Relaxed structures from a DFT study of Co on Si's site in SiGe (F-43m)

They can include metastable forms and reference structures, such as a clean host or a free molecule. Learned potentials proposed many of the starting structures, and made any amorphous part.

A periodic cell (CoGe128Si127, net moment 1 μB), relaxed in r2SCAN:
256
Lattice="-11.0934 11.0934 11.0934 11.0934 -11.0934 11.0934 11.0934 11.0934 -11.0934" pbc="T T T"
Si 6.938 9.702 -6.937
Si 12.48 9.703 -6.932
Ge 8.323 11.091 -5.552
Ge 8.322 5.544 -5.544
Ge 13.866 5.548 -5.531
Ge 11.093 8.315 -5.546
Si 4.161 4.161 -4.16
Si 6.932 6.933 -4.16
Si 12.477 6.936 -4.15
Si 9.705 9.705 -4.16
Si 6.936 12.482 -4.169
Si 9.701 4.165 -4.143
Si 15.254 4.161 -4.149
Ge 2.773 2.774 -2.774
Ge 8.314 2.776 -2.762
Ge 13.866 2.774 -2.763
Ge 5.544 5.551 -2.772
Ge 11.09 5.552 -2.762
Ge 8.315 8.322 -2.772
Ge 5.547 11.093 -2.788
Ge 8.315 13.867 -2.774
Ge 5.543 16.637 -2.776
Ge 2.773 19.408 -2.774
Si 4.156 1.387 -1.384
Si 9.703 1.386 -1.38
Si 15.256 1.387 -1.38
Si 1.387 4.164 -1.388
Si 6.926 4.165 -1.381
Si 12.48 4.163 -1.38
Si 4.153 6.942 -1.387
Si 9.701 6.94 -1.381
Si 6.924 9.713 -1.387
Si 4.152 12.48 -1.408
Si 9.702 12.479 -1.388
Si 6.922 15.248 -1.385
Si 4.154 18.016 -1.385
Ge 8.314 -0.003 0.003
Ge 13.87 -0.004 0.003
Ge 19.418 -0.002 0.003
Ge 0.002 2.776 0
Ge 5.54 2.775 0.003
Ge 11.089 2.777 0.003
Ge 16.644 2.776 0.003
Ge 2.769 5.554 0
Ge 8.306 5.56 0.003
Ge 13.868 5.552 0.003
Ge 0.007 8.339 -0.001
Ge 11.091 8.326 0.003
Ge 5.515 8.351 0.002
Ge 8.312 11.097 0
Ge 2.693 11.174 -0.023
Ge 0.08 13.786 -0.023
Ge 5.527 13.859 -0.002
Ge 2.765 16.621 -0.002
Ge 0.003 19.406 0
Si 1.386 1.386 1.387
Si 6.928 1.386 1.387
Si 12.479 1.386 1.387
Si 18.031 1.386 1.387
Si -1.382 4.165 1.387
Si 4.154 4.165 1.387
Si 9.698 4.168 1.388
Si 15.261 4.168 1.386
Si 1.386 6.945 1.387
Si 12.479 6.938 1.387
Si 6.912 6.953 1.388
Si 9.701 9.712 1.387
Si -1.331 9.762 1.396
Si 4.104 9.762 1.378
Co 1.386 12.48 1.387
Si 6.92 12.48 1.387
Si -1.331 15.197 1.378
Si 4.104 15.198 1.396
Si 1.386 18.014 1.387
Si -1.382 20.795 1.387
Ge 0.002 -0.003 2.774
Ge 5.54 -0.002 2.771
Ge 11.089 -0.004 2.771
Ge 16.644 -0.003 2.77
Ge -2.768 2.775 2.771
Ge 2.77 2.776 2.774
Ge 8.314 2.776 2.771
Ge 13.87 2.777 2.771
Ge 0.003 5.554 2.773
Ge 5.539 5.554 2.773
Ge 11.09 5.552 2.77
Ge 2.765 8.339 2.775
Ge 8.311 8.327 2.773
Ge -2.743 8.351 2.772
Ge 5.527 11.101 2.775
Ge 0.08 11.173 2.797
Ge 2.693 13.787 2.797
Ge -2.754 13.858 2.775
Ge 8.312 13.863 2.773
Ge 0.007 16.62 2.775
Ge 5.515 16.609 2.772
Ge -2.767 19.405 2.773
Ge 2.769 19.406 2.773
Si 6.926 -1.392 4.154
Si 12.48 -1.39 4.154
Si -1.384 1.387 4.158
Si 4.156 1.386 4.158
Si 9.703 1.387 4.154
Si 15.256 1.386 4.154
Si -4.154 4.165 4.154
Si 1.385 4.164 4.161
Si 6.928 4.164 4.156
Si 12.479 4.163 4.154
Si -1.381 6.942 4.161
Si 4.154 6.944 4.158
Si 9.702 6.938 4.156
Si -4.152 9.713 4.161
Si 1.386 9.713 4.182
Si 6.922 9.712 4.158
Si -1.38 12.48 4.182
Si 4.152 12.479 4.182
Si 9.702 12.481 4.162
Si -4.15 15.247 4.158
Si 1.385 15.246 4.182
Si 6.924 15.247 4.161
Si -1.382 18.016 4.158
Si 4.153 18.017 4.161
Ge 5.544 -2.778 5.545
Ge 11.09 -2.779 5.536
Ge 16.642 -2.777 5.54
Ge 2.773 -0.001 5.548
Ge 8.314 -0.003 5.536
Ge 13.866 -0.001 5.537
Ge 0 2.774 5.547
Ge 5.542 2.775 5.542
Ge 11.092 2.774 5.537
Ge 16.645 2.776 5.536
Ge 8.316 5.55 5.54
Ge -2.772 5.551 5.545
Ge 2.773 5.551 5.547
Ge 13.869 5.552 5.536
Ge -5.543 8.322 5.545
Ge 5.543 8.322 5.549
Ge 11.091 8.324 5.542
Ge 8.315 11.093 5.547
Ge -5.542 13.867 5.547
Ge -0.001 8.318 5.562
Ge -2.775 11.093 5.562
Ge 2.779 11.087 5.571
Ge -0.007 13.873 5.571
Ge 5.547 13.867 5.562
Si 9.705 -6.932 6.934
Si 6.932 -4.16 6.934
Si 12.477 -4.163 6.924
Si 4.161 -1.388 6.934
Si 9.701 -1.392 6.916
Si 15.254 -1.388 6.923
Si 1.386 1.386 6.934
Si 6.93 1.384 6.924
Si 12.479 1.387 6.921
Si -1.388 4.161 6.934
Si 4.161 4.161 6.933
Si 9.705 4.161 6.923
Si 15.258 4.165 6.916
Si -4.16 6.934 6.934
Si 1.389 6.93 6.943
Si 6.933 6.933 6.933
Si 12.482 6.936 6.924
Si -6.933 9.705 6.934
Si -1.388 9.706 6.945
Si 9.705 9.705 6.933
Si -4.164 12.482 6.943
Si 1.386 12.48 6.946
Si 6.936 12.477 6.943
Si 4.164 9.702 6.951
Ge 8.323 -8.318 8.325
Ge 5.549 -5.544 8.327
Ge 11.093 -5.542 8.32
Ge 2.775 -2.77 8.325
Ge 8.322 -2.771 8.318
Ge 13.866 -2.775 8.305
Ge -0.002 0 8.32
Ge 5.551 0 8.32
Ge 11.086 -0.006 8.296
Ge 2.774 2.773 8.32
Ge 8.318 2.773 8.305
Ge 13.872 2.78 8.296
Ge -0.002 5.543 8.326
Ge 5.551 5.544 8.322
Ge 11.092 5.548 8.305
Ge -2.777 8.317 8.327
Ge 2.775 8.314 8.331
Ge 8.322 8.315 8.322
Ge -5.551 11.091 8.325
Ge -0.001 11.093 8.33
Ge 5.551 11.091 8.331
Si 9.71 -9.708 9.709
Si 6.938 -6.929 9.711
Si 4.163 -4.155 9.711
Si 9.712 -4.149 9.709
Si 1.385 -1.383 9.709
Si 6.944 -1.381 9.709
Si 12.479 -1.379 9.685
Si 4.163 1.387 9.706
Si 9.713 1.386 9.685
Si 1.387 4.156 9.709
Si 6.942 4.153 9.706
Si 12.48 4.153 9.685
Si -1.391 6.928 9.711
Si 4.164 6.926 9.713
Si 9.713 6.924 9.706
Si -4.166 9.702 9.711
Si 1.386 9.703 9.713
Si 6.94 9.702 9.713
Si 12.479 9.703 9.706
Ge 8.327 -5.539 11.094
Ge 5.554 -2.766 11.094
Ge 2.775 0.002 11.093
Ge 8.339 0.008 11.092
Ge -0.003 2.771 11.094
Ge 5.553 2.769 11.094
Ge -2.782 5.539 11.094
Ge 2.775 5.541 11.097
Ge 8.35 5.515 11.095
Ge -5.555 8.312 11.094
Ge -0.003 8.315 11.097
Ge 5.56 8.306 11.096
Ge -8.323 11.09 11.094
Si 6.953 -4.14 12.48
Si 4.164 -1.382 12.48
Si 1.386 1.386 12.48
Si 6.945 1.386 12.48
Si -1.392 4.155 12.48
Si 4.164 4.155 12.48
Si -4.181 6.913 12.48
Si 1.386 6.928 12.48
Si 6.953 6.913 12.481
Si -6.939 9.702 12.48
Si -1.396 9.698 12.48
Si 4.168 9.698 12.481
Ge 5.559 -5.533 13.865
Ge 2.775 -2.768 13.864
Ge -0.003 0.002 13.867
Ge 5.553 0.004 13.867
Ge 2.775 2.771 13.867
Ge -0.003 5.541 13.864
Ge 5.554 5.539 13.866
Ge -2.787 8.306 13.865
Ge 2.775 8.315 13.864
Si 4.164 -4.153 15.248
Si -1.392 6.926 15.248
Si 4.163 6.928 15.249
Si 1.387 -1.383 15.251
Si 4.163 1.386 15.255
Si 1.385 4.156 15.251
Ge 2.774 0 16.641
Ge -0.002 2.773 16.641
Ge -2.779 5.544 16.639
Ge 2.775 5.543 16.635
Si 1.386 1.386 18.027
Ge 0 -0.001 19.413

A periodic cell (CoGe128Si127, charge -1, net moment 2 μB), relaxed in r2SCAN:
256
Lattice="-11.0934 11.0934 11.0934 11.0934 -11.0934 11.0934 11.0934 11.0934 -11.0934" pbc="T T T"
Ge 11.09 11.094 -8.32
Si 9.707 6.936 -6.937
Si 6.928 9.71 -6.929
Si 9.703 12.48 -6.932
Si 6.925 15.249 -6.926
Ge 5.542 8.324 -5.538
Ge 11.091 8.322 -5.549
Ge 8.316 11.095 -5.542
Ge 5.539 13.866 -5.532
Si 4.159 4.159 -4.16
Si 6.934 6.932 -4.161
Si 12.482 6.929 -4.171
Si 9.707 9.707 -4.16
Si 4.157 9.709 -4.143
Si 6.928 12.478 -4.149
Si 4.148 15.243 -4.135
Ge 2.772 2.774 -2.772
Ge 5.547 5.545 -2.774
Ge 11.094 5.54 -2.788
Ge 16.636 5.543 -2.782
Ge 2.767 8.328 -2.752
Ge 8.322 8.319 -2.774
Ge 13.864 8.316 -2.778
Ge 5.538 11.1 -2.752
Ge 2.765 13.86 -2.73
Si 4.162 1.387 -1.388
Si 20.796 1.387 -1.388
Si 1.386 4.16 -1.385
Si 6.94 4.156 -1.393
Si 12.48 4.156 -1.397
Si 18.022 4.158 -1.391
Si 4.164 6.931 -1.384
Si 9.71 6.926 -1.394
Si 15.25 6.929 -1.391
Si 6.935 9.702 -1.385
Si 12.479 9.704 -1.388
Si 1.408 9.728 -1.336
Si 4.139 12.459 -1.337
Si 1.364 15.233 -1.336
Ge 2.775 0 0
Ge 8.324 0.003 -0.004
Ge 13.862 0.005 -0.005
Ge 19.407 0.001 -0.002
Ge 5.551 2.773 -0.002
Ge 11.097 2.769 -0.005
Ge 16.634 2.771 -0.004
Ge 2.774 5.547 0.002
Ge 8.333 5.533 -0.002
Ge 13.863 5.542 -0.004
Ge 5.571 8.296 0.003
Ge 11.094 8.315 -0.002
Ge 8.32 11.093 0.002
Ge 5.546 13.873 0.003
Ge 2.779 16.64 0.003
Ge -0.002 19.414 0.002
Ge 2.762 11.105 0.114
Ge 0.009 13.855 0.115
Si 4.163 -1.385 1.388
Si 9.715 -1.377 1.386
Si 15.243 -1.377 1.387
Si 20.795 -1.385 1.385
Si 1.386 1.387 1.387
Si 6.938 1.387 1.387
Si 12.479 1.387 1.387
Si 18.021 1.387 1.387
Si 4.163 4.159 1.385
Si 9.715 4.151 1.387
Si 15.244 4.151 1.386
Si 1.386 6.936 1.387
Si 6.951 6.915 1.387
Si 12.479 6.928 1.387
Si 4.188 9.679 1.377
Si 9.707 9.703 1.385
Co 1.386 12.48 1.386
Si 6.931 12.48 1.387
Si 4.188 15.282 1.397
Si 1.386 18.025 1.387
Ge 0.01 11.106 2.659
Ge 2.762 13.855 2.659
Ge 2.774 -2.773 2.771
Ge 8.333 -2.76 2.776
Ge 13.863 -2.768 2.778
Ge 19.407 -2.769 2.775
Ge 5.551 0.001 2.776
Ge 11.097 0.005 2.779
Ge 16.634 0.003 2.778
Ge 2.775 2.774 2.773
Ge 8.324 2.771 2.778
Ge 13.862 2.769 2.779
Ge 19.407 2.773 2.776
Ge -0.002 5.547 2.771
Ge 5.551 5.543 2.775
Ge 11.095 5.542 2.778
Ge 16.626 5.534 2.776
Ge 2.779 8.321 2.771
Ge 8.324 8.315 2.775
Ge 13.865 8.315 2.776
Ge 5.546 11.087 2.771
Ge 11.093 11.091 2.773
Ge -0.007 16.64 2.771
Si 1.364 9.728 4.11
Si -1.368 12.459 4.11
Si 4.139 12.502 4.111
Si 1.408 15.233 4.11
Si 4.164 -4.157 4.158
Si 9.71 -4.152 4.167
Si 15.25 -4.155 4.164
Si 1.386 -1.386 4.158
Si 6.94 -1.382 4.167
Si 12.48 -1.382 4.17
Si 4.162 1.387 4.162
Si 9.71 1.388 4.17
Si 15.248 1.386 4.17
Si 1.385 4.16 4.158
Si 6.937 4.158 4.164
Si 12.478 4.156 4.17
Si -1.392 6.931 4.158
Si 4.158 6.931 4.156
Si 9.709 6.929 4.165
Si 15.248 6.926 4.167
Si 6.935 9.708 4.156
Si 12.479 9.704 4.162
Ge 8.322 -5.545 5.548
Ge 5.547 -2.771 5.547
Ge 2.772 0 5.546
Ge 0 2.774 5.546
Ge -2.776 5.545 5.548
Ge 2.774 5.546 5.545
Ge 0.005 8.328 5.526
Ge 5.545 8.321 5.541
Ge -2.766 11.1 5.526
Ge 2.765 11.101 5.504
Ge 8.321 11.093 5.545
Ge 0.006 13.86 5.503
Ge 5.538 13.861 5.526
Ge -2.774 16.64 5.541
Ge 2.767 16.632 5.525
Ge 13.864 -5.542 5.552
Ge 11.094 -2.766 5.561
Ge 8.326 0.001 5.561
Ge 13.863 0.003 5.564
Ge 5.549 2.772 5.552
Ge 11.096 2.771 5.563
Ge 8.323 5.543 5.555
Ge 13.865 5.54 5.561
Ge 11.094 8.317 5.552
Si 9.707 -6.933 6.934
Si 6.934 -4.158 6.935
Si 12.482 -4.155 6.945
Si 4.159 -1.385 6.933
Si 1.386 1.387 6.933
Si 6.937 1.389 6.944
Si -1.387 4.159 6.933
Si 4.158 4.16 6.933
Si -4.163 6.932 6.935
Si 1.384 6.938 6.922
Si 6.931 6.936 6.932
Si 12.477 6.929 6.945
Si -6.935 9.707 6.933
Si -1.386 9.709 6.916
Si 4.148 9.718 6.909
Si 9.706 9.708 6.934
Si -4.156 12.478 6.922
Si 1.386 12.48 6.907
Si 6.928 12.483 6.923
Si -1.377 15.243 6.908
Si 4.157 15.252 6.916
Si 9.717 -1.375 6.959
Si 12.479 1.387 6.96
Si 9.708 4.158 6.95
Ge 11.091 -5.548 8.322
Ge 8.32 -2.772 8.326
Ge -0.001 0.001 8.321
Ge 5.544 -0.001 8.322
Ge -2.773 2.775 8.322
Ge 2.772 2.773 8.321
Ge 8.327 2.768 8.341
Ge -5.548 5.546 8.326
Ge 5.543 5.549 8.319
Ge 11.098 5.539 8.341
Ge 0.001 5.551 8.315
Ge -8.32 8.322 8.322
Ge -2.771 8.324 8.312
Ge 2.771 8.327 8.306
Ge 8.318 8.323 8.319
Ge -5.544 11.095 8.315
Ge 0.002 11.097 8.303
Ge 5.539 11.095 8.306
Ge -2.767 13.866 8.306
Ge 2.769 13.864 8.303
Ge 8.316 13.865 8.315
Ge 11.1 0.008 8.364
Si 9.707 -4.162 9.711
Si 6.93 -1.386 9.711
Si -1.387 1.386 9.709
Si 4.159 1.388 9.709
Si -4.158 4.16 9.71
Si 1.386 4.163 9.705
Si 6.93 4.165 9.709
Si -6.935 6.936 9.711
Si -1.385 6.938 9.702
Si 4.155 6.941 9.7
Si 9.701 6.936 9.709
Si -9.708 9.707 9.709
Si -4.157 9.71 9.702
Si 1.385 9.711 9.697
Si 6.925 9.711 9.7
Si -1.383 12.479 9.697
Si 4.155 12.481 9.697
Si 9.726 1.409 9.757
Ge 11.09 -8.32 11.094
Ge 8.314 -5.55 11.092
Ge 5.542 -2.778 11.092
Ge 11.086 -2.773 11.096
Ge 2.772 -0.002 11.094
Ge 8.319 -0.006 11.096
Ge -0.001 2.776 11.094
Ge 5.545 2.775 11.096
Ge -2.77 5.553 11.091
Ge 2.771 5.552 11.091
Ge 8.294 5.572 11.096
Ge -5.542 8.324 11.092
Ge 0.002 8.326 11.089
Ge 5.532 8.334 11.091
Si 9.702 -6.934 12.482
Si 6.914 -4.178 12.48
Si 4.158 -1.391 12.481
Si 9.677 -1.414 12.49
Si 1.386 1.387 12.48
Si 6.934 1.387 12.48
Si -1.386 4.165 12.482
Si 4.158 4.165 12.479
Si 9.677 4.189 12.47
Si 1.386 6.939 12.48
Si -4.142 6.952 12.48
Si 6.914 6.952 12.48
Ge 8.294 -2.798 13.864
Ge 5.545 -0.001 13.865
Ge -2.774 2.775 13.865
Ge 2.772 2.776 13.867
Ge 8.319 2.78 13.864
Ge -5.523 5.572 13.864
Ge 0 5.552 13.869
Ge 5.542 5.553 13.869
Si 6.93 4.16 15.25
Si 6.93 -1.391 15.251
Si -1.387 1.388 15.252
Si 4.159 1.386 15.252
Si -4.158 4.165 15.251
Si 1.386 4.163 15.255
Ge 5.543 -2.775 16.641
Ge 2.772 0.001 16.639
Ge -0.001 2.773 16.639
Ge 5.544 2.775 16.638
Si 1.386 1.387 18.027
Ge 0 0 19.415

A periodic cell (CoGe128Si127, charge -2, net moment 3 μB), relaxed in r2SCAN:
256
Lattice="-11.0934 11.0934 11.0934 11.0934 -11.0934 11.0934 11.0934 11.0934 -11.0934" pbc="T T T"
Si 6.936 9.704 -6.934
Si 12.481 9.702 -6.934
Si 6.93 15.252 -6.93
Ge 8.325 11.094 -5.552
Ge 13.857 5.55 -5.543
Ge 5.546 8.321 -5.545
Ge 11.092 8.315 -5.548
Ge 5.544 13.867 -5.541
Si 6.936 6.93 -4.163
Si 12.484 6.939 -4.154
Si 4.162 9.705 -4.154
Si 9.708 9.704 -4.162
Si 6.939 12.475 -4.165
Si 4.15 15.244 -4.148
Ge 2.773 2.775 -2.772
Ge 5.546 5.548 -2.772
Ge 11.092 5.545 -2.778
Ge 8.318 8.321 -2.772
Ge 5.55 11.103 -2.776
Ge 8.314 13.867 -2.771
Ge 5.542 16.636 -2.769
Ge 2.774 19.408 -2.771
Ge 2.77 13.864 -2.748
Si 4.155 1.386 -1.382
Si 1.388 4.165 -1.385
Si 6.936 4.159 -1.389
Si 12.481 4.159 -1.391
Si 4.162 6.939 -1.388
Si 9.708 6.931 -1.389
Si 1.421 9.72 -1.373
Si 6.927 9.705 -1.388
Si 4.146 12.445 -1.373
Si 9.701 12.478 -1.385
Si 6.921 15.244 -1.377
Si 4.15 18.015 -1.377
Si 1.384 20.795 -1.385
Ge 2.771 -0.003 0.003
Ge 8.32 0 -0.001
Ge 13.864 0.002 -0.002
Ge 19.413 -0.002 0.001
Ge 0.002 2.776 0.003
Ge 5.546 2.775 0.001
Ge 11.095 2.771 -0.002
Ge 16.639 2.773 -0.001
Ge 8.325 5.541 0.001
Ge 13.866 5.546 -0.001
Ge 2.771 5.556 0.002
Ge 0.002 8.345 0.003
Ge 5.55 8.317 0.01
Ge 11.091 8.321 0.001
Ge 2.728 11.138 0.045
Ge 8.31 11.095 0.002
Ge 0.044 13.822 0.045
Ge 5.521 13.864 0.003
Ge 2.77 16.615 0.003
Ge 0.001 19.404 0.002
Si 9.711 -1.382 1.388
Si 15.249 -1.382 1.387
Si 1.386 1.387 1.387
Si 6.933 1.387 1.387
Si 12.48 1.387 1.387
Si 18.026 1.387 1.387
Si -1.386 4.165 1.389
Si 4.158 4.165 1.385
Si 9.711 4.156 1.386
Si 15.249 4.156 1.388
Si 1.386 6.949 1.387
Si 6.939 6.928 1.382
Si 12.48 6.933 1.387
Si -1.373 9.721 1.422
Si 4.146 9.72 1.352
Si 9.701 9.708 1.385
Co 1.386 12.48 1.387
Si 6.917 12.48 1.387
Si 4.146 15.24 1.422
Si 1.386 18.011 1.387
Si -1.386 20.795 1.385
Ge 0.044 11.138 2.729
Ge 2.728 13.822 2.729
Ge 8.325 -2.768 2.773
Ge 13.866 -2.773 2.776
Ge 0.002 -0.003 2.772
Ge 5.546 -0.002 2.773
Ge 11.095 0.002 2.777
Ge 16.639 0 2.776
Ge -2.773 2.775 2.773
Ge 2.771 2.776 2.772
Ge 8.32 2.773 2.776
Ge 13.864 2.771 2.777
Ge 11.093 5.546 2.776
Ge 16.634 5.541 2.773
Ge 0.001 5.556 2.772
Ge 5.545 5.552 2.774
Ge 2.77 8.345 2.771
Ge 8.315 8.322 2.774
Ge 5.522 11.096 2.771
Ge -2.749 13.864 2.771
Ge 8.31 13.865 2.772
Ge 0.003 16.615 2.771
Ge -2.772 19.408 2.774
Ge 2.771 19.404 2.772
Si 1.351 9.721 4.147
Si -1.373 12.445 4.147
Si 4.146 12.515 4.147
Si 1.421 15.24 4.147
Si 9.708 -4.157 4.163
Si 6.936 -1.385 4.163
Si 12.481 -1.386 4.165
Si -1.383 1.386 4.156
Si 4.155 1.387 4.156
Si 9.707 1.388 4.165
Si 15.252 1.385 4.165
Si 1.384 4.165 4.159
Si 6.93 4.163 4.159
Si 12.478 4.159 4.165
Si -1.389 6.939 4.162
Si 4.15 6.945 4.151
Si 9.703 6.936 4.159
Si 15.251 6.931 4.163
Si -4.155 9.705 4.162
Si 6.921 9.716 4.151
Si 9.701 12.482 4.159
Si -4.148 15.244 4.151
Si 6.927 15.255 4.163
Si -1.378 18.015 4.151
Si 4.162 18.021 4.162
Ge 8.318 -5.547 5.547
Ge 5.546 -2.775 5.547
Ge 2.773 -0.002 5.547
Ge 0 2.775 5.547
Ge 5.541 2.773 5.542
Ge -2.773 5.548 5.547
Ge 8.32 5.546 5.548
Ge 2.774 5.552 5.545
Ge -5.546 8.321 5.547
Ge 5.542 8.324 5.543
Ge 11.094 8.326 5.542
Ge 2.77 11.096 5.522
Ge 8.314 11.093 5.545
Ge -5.542 13.867 5.545
Ge 0.002 13.864 5.522
Ge -2.77 16.636 5.543
Ge 11.092 -2.772 5.552
Ge 8.321 -0.001 5.552
Ge 13.865 0.002 5.556
Ge 11.094 2.772 5.556
Ge 13.867 5.545 5.552
Ge 0.009 8.317 5.55
Ge -2.777 11.103 5.55
Ge 5.55 13.857 5.55
Si 9.708 -6.931 6.936
Si 6.936 -4.156 6.937
Si 12.484 -4.166 6.928
Si 4.162 -1.385 6.936
Si 9.716 -1.377 6.946
Si 1.386 1.387 6.934
Si 6.927 1.392 6.928
Si 12.48 1.387 6.95
Si -1.39 4.159 6.937
Si 4.158 4.163 6.931
Si 9.704 4.162 6.939
Si -4.164 6.93 6.937
Si 1.381 6.928 6.939
Si 6.929 6.937 6.93
Si 12.475 6.939 6.928
Si -6.935 9.704 6.937
Si -1.389 9.705 6.928
Si 4.15 9.716 6.922
Si 9.703 9.708 6.931
Si -4.166 12.475 6.939
Si 1.386 12.48 6.918
Si 6.939 12.485 6.939
Si -1.378 15.244 6.922
Si -6.931 15.252 6.931
Si 4.162 15.255 6.928
Ge 8.325 -8.321 8.326
Ge 5.546 -5.547 8.319
Ge 11.092 -5.542 8.322
Ge 2.772 -2.768 8.326
Ge 8.323 -2.769 8.324
Ge 13.857 -2.777 8.317
Ge -0.002 0 8.321
Ge 5.551 -0.001 8.322
Ge 11.096 0.003 8.345
Ge 2.775 2.773 8.321
Ge 8.316 2.764 8.317
Ge 0 5.541 8.326
Ge 5.547 5.546 8.321
Ge 11.103 5.55 8.317
Ge -2.773 8.321 8.319
Ge 2.774 8.322 8.315
Ge 8.32 8.319 8.321
Ge -5.553 11.094 8.326
Ge 0.001 11.095 8.311
Ge 5.545 11.093 8.315
Ge -2.772 13.867 8.315
Ge 2.771 13.865 8.311
Si 9.711 -9.706 9.711
Si 6.936 -6.931 9.709
Si 4.162 -4.157 9.709
Si 9.716 -4.148 9.717
Si 1.387 -1.382 9.711
Si 6.945 -1.377 9.717
Si 4.164 1.388 9.708
Si 9.72 1.421 9.721
Si 12.445 4.146 9.721
Si 1.386 4.156 9.711
Si 6.938 4.162 9.705
Si -1.39 6.931 9.709
Si 4.158 6.936 9.704
Si 9.704 6.928 9.705
Si -4.163 9.704 9.709
Si 1.384 9.708 9.702
Si 6.93 9.708 9.704
Si -1.386 12.478 9.702
Si 4.158 12.482 9.702
Ge 8.321 -5.542 11.093
Ge 5.551 -2.772 11.093
Ge 2.776 0.002 11.096
Ge 8.344 0.003 11.097
Ge -0.003 2.771 11.096
Ge 5.555 2.772 11.095
Ge -2.779 5.545 11.093
Ge 2.775 5.546 11.094
Ge 8.316 5.55 11.103
Ge -5.549 8.315 11.093
Ge 0 8.321 11.092
Ge 5.541 8.326 11.095
Si 9.72 4.146 12.446
Si 6.927 -4.166 12.485
Si 4.164 -1.386 12.482
Si 1.386 1.387 12.48
Si 6.949 1.387 12.48
Si -1.392 4.159 12.482
Si 4.164 4.159 12.479
Si -4.155 6.939 12.485
Si 1.386 6.933 12.48
Si 6.927 6.939 12.476
Si -6.935 9.702 12.482
Ge 2.775 -2.773 13.867
Ge 8.316 -2.777 13.857
Ge -0.003 0.002 13.865
Ge 5.555 0.002 13.866
Ge 2.776 2.771 13.865
Ge -0.002 5.546 13.867
Ge 5.551 5.545 13.868
Ge -5.544 5.55 13.857
Si 1.386 -1.382 15.249
Si 1.387 4.156 15.249
Si 4.164 1.385 15.253
Si 4.162 6.931 15.252
Ge 2.775 0 16.64
Ge -0.002 2.773 16.64
Ge 2.772 5.541 16.635
Si 1.386 1.387 18.027
Ge 0 -0.002 19.414
